Relaxed structures: Pm-3m HoMg(111) on R-3c AlF3(0001)

3 cells of HoMg(111) on 4 of AlF3(0001), with [11-2] along [1-210]; the film is strained by +4.0% and +4.0% in the plane and −1.0% along its normal. The learned potential PET-MAD placed the film on the substrate, for up to three pairs of terminations. DFT then relaxed up to 6 Å on each side of the interface, with the rest of the substrate held and the rest of the film rigid, and the same atoms of each slab alone.

The strained slab of Pm-3m HoMg(111) alone (18 Ho and 18 Mg atoms), relaxed in r2SCAN+rVV10:
36
Lattice="-9.5902 0 0 4.7951 -8.3054 0 0 0 25.6" pbc="T T F"
Ho -5.189 -6.834 7.101
Ho -0.394 -4.067 7.101
Ho -5.191 -1.302 7.101
Mg -1.995 -6.843 7.95
Mg -1.996 -1.304 7.948
Mg -6.793 -4.075 7.953
Ho 1.195 -6.848 9.01
Ho -3.597 -4.077 9.011
Ho -8.395 -1.309 9.011
Mg -5.204 -6.85 10.198
Mg -0.405 -4.084 10.198
Mg -5.203 -1.313 10.198
Ho -2.01 -6.851 11.172
Ho -6.803 -4.083 11.173
Ho -2.007 -1.316 11.171
Mg 1.19 -6.846 12.294
Mg -3.605 -4.078 12.294
Mg -8.4 -1.31 12.294
Ho -5.203 -6.846 13.37
Ho -0.408 -4.078 13.37
Ho -5.203 -1.31 13.37
Mg -2.004 -6.846 14.387
Mg -6.799 -4.078 14.387
Mg -2.004 -1.309 14.387
Ho 1.19 -6.847 15.539
Ho -3.605 -4.078 15.539
Ho -8.4 -1.31 15.539
Mg -5.199 -6.846 16.795
Mg -0.404 -4.078 16.795
Mg -5.199 -1.309 16.795
Ho -2.005 -6.848 17.526
Ho -6.8 -4.08 17.526
Ho -2.005 -1.311 17.526
Mg 1.19 -6.848 18.548
Mg -3.605 -4.079 18.548
Mg -8.4 -1.31 18.548

The interface (36 Al, 108 F, 18 Ho and 18 Mg atoms), relaxed in r2SCAN+rVV10:
180
Lattice="-9.5902 0 0 4.7951 -8.3054 0 0 0 46.08" pbc="T T F"
F -2.363 -6.903 7.043
F -4.76 -2.751 7.043
F 2.723 -6.011 7.252
F 0.325 -1.858 7.252
F 1.335 -8.228 7.64
F -1.063 -4.075 7.64
Al 2.224 -7.052 8.428
Al -0.174 -2.899 8.428
Al -2.379 -6.89 8.653
Al -4.777 -2.737 8.653
F -4.333 -4.217 9.444
F -6.731 -0.065 9.444
F -3.902 -6.656 9.456
F 0.884 -6.622 9.539
F -6.3 -2.504 9.456
F -1.514 -2.469 9.539
F 2.954 -8.279 9.569
F 3.282 -5.855 9.628
F -1.46 -5.789 9.602
F 0.557 -4.127 9.569
F 0.885 -1.702 9.628
F -3.857 -1.637 9.602
Al -4.873 -5.567 10.582
Al 0.04 -5.494 10.607
Al -7.271 -1.414 10.582
Al -2.357 -1.341 10.607
F -0.502 -6.91 11.623
F -3.378 -5.261 11.593
F -5.736 -4.387 11.628
F -0.949 -4.408 11.646
F -2.899 -2.757 11.623
F -5.776 -1.108 11.593
F -3.347 -0.256 11.646
F -8.133 -0.234 11.628
F -5.273 -6.929 11.66
F 1.463 -5.271 11.66
F -7.67 -2.777 11.66
F -0.934 -1.119 11.66
Al -0.01 -8.302 12.67
Al -7.184 -4.154 12.694
Al -2.408 -4.149 12.67
Al -9.582 -0.001 12.694
F -1.441 -8.033 13.725
F 3.354 -8.033 13.725
F -3.839 -7.194 13.725
F 0.956 -7.194 13.725
F -1.913 -5.537 13.725
F 2.882 -5.537 13.725
F -3.839 -3.88 13.725
F 0.956 -3.88 13.725
F -6.236 -3.041 13.725
F -1.441 -3.041 13.725
F -4.311 -1.384 13.725
F 0.484 -1.384 13.725
Al -2.398 -6.921 14.765
Al 2.398 -6.921 14.765
Al -4.795 -2.768 14.765
Al 0 -2.768 14.765
F -0.957 -6.649 15.805
F 3.839 -6.649 15.805
F -3.354 -5.809 15.805
F 1.441 -5.809 15.805
F -5.28 -4.153 15.805
F -0.485 -4.153 15.805
F -3.354 -2.496 15.805
F 1.441 -2.496 15.805
F -5.752 -1.657 15.805
F -0.957 -1.657 15.805
F -7.677 0 15.805
F -2.882 0 15.805
Al -4.795 -5.537 16.845
Al 0 -5.537 16.845
Al -7.193 -1.384 16.845
Al -2.398 -1.384 16.845
F -4.311 -6.921 17.885
F 0.484 -6.921 17.885
F -6.236 -5.264 17.885
F -1.441 -5.264 17.885
F -3.839 -4.425 17.885
F 0.957 -4.425 17.885
F -6.708 -2.768 17.885
F -1.913 -2.768 17.885
F -8.634 -1.112 17.885
F -3.839 -1.112 17.885
F -6.236 -0.273 17.885
F -1.441 -0.273 17.885
Al -2.398 -4.153 18.924
Al 2.398 -4.153 18.924
Al -4.795 0 18.924
Al 0 0 18.924
F -3.354 -8.033 19.965
F 1.441 -8.033 19.965
F -0.957 -7.194 19.965
F 3.839 -7.194 19.965
F -2.882 -5.537 19.965
F 1.913 -5.537 19.965
F -5.752 -3.88 19.965
F -0.957 -3.88 19.965
F -3.354 -3.041 19.965
F 1.441 -3.041 19.965
F -5.28 -1.384 19.965
F -0.485 -1.384 19.965
Al -2.393 -6.924 21.013
Al 2.401 -6.925 21.003
Al -4.797 -2.759 21.016
Al -0.005 -2.773 21.002
F -6.233 -5.787 22.006
F -4.261 -4.163 22
F 0.494 -4.17 22.033
F -6.256 -2.476 22.035
F 0.922 -1.625 22.007
F -1.909 -8.302 22.066
F 2.903 -8.288 22.079
F 0.945 -6.69 22.05
F -3.832 -6.649 22.058
F -1.433 -5.834 22.108
F -1.414 -2.487 22.091
F -3.823 -1.648 22.061
Al 0.052 -5.553 23.098
Al -4.797 -5.522 23.057
Al -7.283 -1.377 23.087
Al -2.368 -1.359 23.128
F -5.68 -4.305 24.02
F -5.377 -6.83 24.131
F 1.504 -5.315 24.105
F -0.868 -4.383 24.133
F -7.773 -2.791 24.072
F -2.911 -2.798 24.096
F -5.807 -1.214 24.132
F -8.199 -0.264 24.124
F -3.372 -5.231 24.158
F -3.407 -0.261 24.151
F -0.436 -6.9 24.264
F -1 -1.073 24.266
Al -2.307 -4.167 25.086
Al -7.097 -4.132 25.104
Al -4.899 -0.118 25.119
Al -4.877 -8.093 25.378
F -1.345 -8.122 26.324
F 3.041 -8.111 26.302
F -2.075 -5.432 26.265
F -4.232 -1.236 26.3
F -2.125 -3.004 26.37
F 0.189 -4.145 26.739
Mg -2.891 -7.055 27.273
Mg -2.546 -1.331 27.46
Mg 1.984 -4.082 27.693
Ho 3.76 -6.988 28.373
Ho -1.163 -4.258 28.376
Ho -5.762 -1.242 28.43
Mg -4.351 -4.144 29.437
Mg 0.58 -1.431 29.367
Mg 0.65 -6.85 29.5
Ho -2.662 -6.915 30.535
Ho -2.622 -1.362 30.564
Ho 2.163 -4.075 30.715
Mg 3.727 -6.886 31.652
Mg -1.043 -4.144 31.659
Mg -5.827 -1.339 31.682
Ho 0.566 -6.881 32.735
Ho -4.229 -4.113 32.735
Ho 0.566 -1.344 32.735
Mg -2.631 -6.881 33.811
Mg 2.164 -4.113 33.811
Mg -2.631 -1.344 33.811
Ho 3.76 -6.885 34.924
Ho -1.035 -4.116 34.924
Ho -5.83 -1.348 34.924
Mg 0.567 -6.883 35.944
Mg -4.228 -4.115 35.944
Mg 0.567 -1.346 35.944
Ho -2.629 -6.88 37.133
Ho 2.166 -4.112 37.133
Ho -2.629 -1.343 37.133
Mg 3.768 -6.877 38.19
Mg -1.027 -4.108 38.19
Mg -5.822 -1.339 38.19
Ho 0.567 -6.879 39.045
Ho -4.228 -4.111 39.045
Ho 0.567 -1.342 39.045

The strained slab of Pm-3m HoMg(111) alone (18 Ho and 18 Mg atoms), relaxed in r2SCAN+rVV10:
36
Lattice="-9.5902 0 0 4.7951 -8.3054 0 0 0 25.6" pbc="T T F"
Mg -2.654 -6.879 7.068
Mg 2.141 -4.11 7.068
Mg -2.654 -1.342 7.068
Ho 3.732 -6.891 8.152
Ho -1.063 -4.123 8.152
Ho -5.859 -1.355 8.152
Mg 0.537 -6.888 8.803
Mg -4.258 -4.12 8.803
Mg 0.537 -1.351 8.803
Ho -2.657 -6.884 10.072
Ho 2.138 -4.115 10.072
Ho -2.657 -1.347 10.072
Mg 3.729 -6.896 11.248
Mg -1.066 -4.127 11.248
Mg -5.861 -1.359 11.248
Ho 0.535 -6.891 12.212
Ho -4.26 -4.122 12.212
Ho 0.535 -1.354 12.212
Mg -2.661 -6.891 13.288
Mg 2.134 -4.122 13.288
Mg -2.661 -1.354 13.288
Ho 3.73 -6.894 14.401
Ho -1.065 -4.126 14.401
Ho -5.86 -1.357 14.401
Mg 0.537 -6.893 15.422
Mg -4.258 -4.124 15.422
Mg 0.537 -1.356 15.422
Ho -2.659 -6.89 16.61
Ho 2.136 -4.121 16.61
Ho -2.659 -1.353 16.61
Mg 3.738 -6.886 17.667
Mg -1.057 -4.117 17.667
Mg -5.852 -1.349 17.667
Ho 0.537 -6.889 18.522
Ho -4.258 -4.12 18.522
Ho 0.537 -1.352 18.522

The interface (36 Al, 108 F, 18 Ho and 18 Mg atoms), relaxed in r2SCAN+rVV10:
180
Lattice="-9.5902 0 0 4.7951 -8.3054 0 0 0 46.08" pbc="T T F"
F -2.363 -6.903 6.795
F -4.76 -2.751 6.795
F 2.723 -6.011 7.004
F 0.325 -1.858 7.004
F 1.335 -8.228 7.392
F -1.063 -4.075 7.392
Al 2.224 -7.052 8.179
Al -0.174 -2.899 8.179
Al -2.379 -6.89 8.405
Al -4.777 -2.737 8.405
F -3.902 -6.656 9.208
F -4.333 -4.217 9.196
F -6.3 -2.504 9.208
F -6.731 -0.065 9.196
F 2.954 -8.279 9.32
F 0.884 -6.622 9.291
F 0.557 -4.127 9.32
F -1.514 -2.469 9.291
F 3.282 -5.855 9.38
F -1.46 -5.789 9.353
F 0.885 -1.702 9.38
F -3.857 -1.637 9.353
Al -4.873 -5.567 10.333
Al -7.271 -1.414 10.333
Al 0.04 -5.494 10.358
Al -2.357 -1.341 10.358
F -3.378 -5.261 11.345
F -5.776 -1.108 11.345
F -5.273 -6.929 11.412
F -0.502 -6.91 11.375
F 1.463 -5.271 11.411
F -5.736 -4.387 11.38
F -0.949 -4.408 11.397
F -7.67 -2.777 11.412
F -2.899 -2.757 11.375
F -0.934 -1.119 11.411
F -3.347 -0.256 11.397
F -8.133 -0.234 11.38
Al -0.01 -8.302 12.422
Al -7.184 -4.154 12.445
Al -2.408 -4.149 12.422
Al -9.582 -0.001 12.445
F -1.441 -8.033 13.476
F 3.354 -8.033 13.476
F -3.839 -7.194 13.476
F 0.956 -7.194 13.476
F -1.913 -5.537 13.476
F 2.882 -5.537 13.476
F -3.839 -3.88 13.476
F 0.956 -3.88 13.476
F -6.236 -3.041 13.476
F -1.441 -3.041 13.476
F -4.311 -1.384 13.476
F 0.484 -1.384 13.476
Al -2.398 -6.921 14.516
Al 2.398 -6.921 14.516
Al -4.795 -2.768 14.516
Al 0 -2.768 14.516
F -0.957 -6.649 15.556
F 3.839 -6.649 15.556
F -3.354 -5.809 15.556
F 1.441 -5.809 15.556
F -5.28 -4.153 15.556
F -0.485 -4.153 15.556
F -3.354 -2.496 15.556
F 1.441 -2.496 15.556
F -5.752 -1.657 15.556
F -0.957 -1.657 15.556
F -7.677 0 15.556
F -2.882 0 15.556
Al -4.795 -5.537 16.596
Al 0 -5.537 16.596
Al -7.193 -1.384 16.596
Al -2.398 -1.384 16.596
F -4.311 -6.921 17.636
F 0.484 -6.921 17.636
F -6.236 -5.264 17.636
F -1.441 -5.264 17.636
F -3.839 -4.425 17.636
F 0.957 -4.425 17.636
F -6.708 -2.768 17.636
F -1.913 -2.768 17.636
F -8.634 -1.112 17.636
F -3.839 -1.112 17.636
F -6.236 -0.273 17.636
F -1.441 -0.273 17.636
Al -2.398 -4.153 18.676
Al 2.398 -4.153 18.676
Al -4.795 0 18.676
Al 0 0 18.676
F -3.354 -8.033 19.716
F 1.441 -8.033 19.716
F -0.957 -7.194 19.716
F 3.839 -7.194 19.716
F -2.882 -5.537 19.716
F 1.913 -5.537 19.716
F -5.752 -3.88 19.716
F -0.957 -3.88 19.716
F -3.354 -3.041 19.716
F 1.441 -3.041 19.716
F -5.28 -1.384 19.716
F -0.485 -1.384 19.716
Al 2.394 -6.925 20.747
Al 0.007 -2.773 20.75
Al -2.402 -6.915 20.767
Al -4.794 -2.767 20.772
F 0.965 -6.663 21.811
F -3.871 -6.646 21.782
F -1.425 -5.798 21.797
F 3.326 -5.796 21.77
F -4.306 -4.155 21.811
F 0.521 -4.154 21.793
F -6.225 -2.487 21.836
F -1.443 -2.522 21.785
F -3.822 -1.66 21.836
F 0.956 -1.66 21.783
F -6.694 -0.009 21.769
F -1.89 -0.003 21.793
Al -4.867 -5.545 22.837
Al 0.04 -5.515 22.845
Al -7.217 -1.369 22.847
Al -2.339 -1.387 22.833
F -0.978 -4.378 23.835
F -8.15 -0.179 23.78
F -5.348 -6.915 23.893
F -0.526 -6.913 23.85
F -3.383 -5.368 23.871
F 1.454 -5.279 23.931
F -5.77 -4.424 23.875
F -2.825 -2.749 23.934
F -0.896 -1.163 23.869
F -5.794 -1.03 23.924
F -3.293 -0.253 23.898
F -7.711 -2.709 23.953
Al 0.077 -8.268 24.847
Al -2.468 -4.251 24.807
Al -4.773 -8.289 24.936
Al 2.346 -4.065 25.115
F 3.143 -8.145 25.916
F -1.741 -5.274 25.999
F 0.712 -4.129 25.967
F -3.672 -3.764 25.97
F -4.635 -1.238 26.038
F 0.337 -7.09 26.099
Ho -5.181 -2.941 27.303
Ho -0.142 -5.418 27.501
Ho -0.552 -0.005 27.752
Mg -6.778 -0.028 28.757
Mg 2.904 -5.483 28.861
Mg -1.978 -2.818 28.897
Ho 1.242 -8.29 29.889
Ho -3.537 -5.596 29.878
Ho 1.182 -2.699 29.863
Mg -5.157 -2.804 30.749
Mg -0.37 -5.49 30.842
Mg 4.404 -8.285 30.965
Ho -1.967 -8.275 31.94
Ho 2.828 -5.511 31.976
Ho -1.958 -2.739 32.013
Mg 1.244 -8.273 33.039
Mg -3.551 -5.505 33.039
Mg 1.244 -2.736 33.039
Ho 4.441 -8.273 34.115
Ho -0.354 -5.505 34.115
Ho -5.149 -2.736 34.115
Mg -1.951 -8.273 35.132
Mg 2.844 -5.505 35.132
Mg -1.951 -2.736 35.132
Ho 1.243 -8.274 36.284
Ho -3.552 -5.505 36.284
Ho 1.244 -2.737 36.284
Mg 4.445 -8.273 37.54
Mg -0.35 -5.505 37.54
Mg -5.146 -2.736 37.54
Ho -1.952 -8.275 38.271
Ho 2.844 -5.507 38.271
Ho -1.952 -2.738 38.271
Mg 1.244 -8.274 39.293
Mg -3.551 -5.506 39.293
Mg 1.244 -2.737 39.293
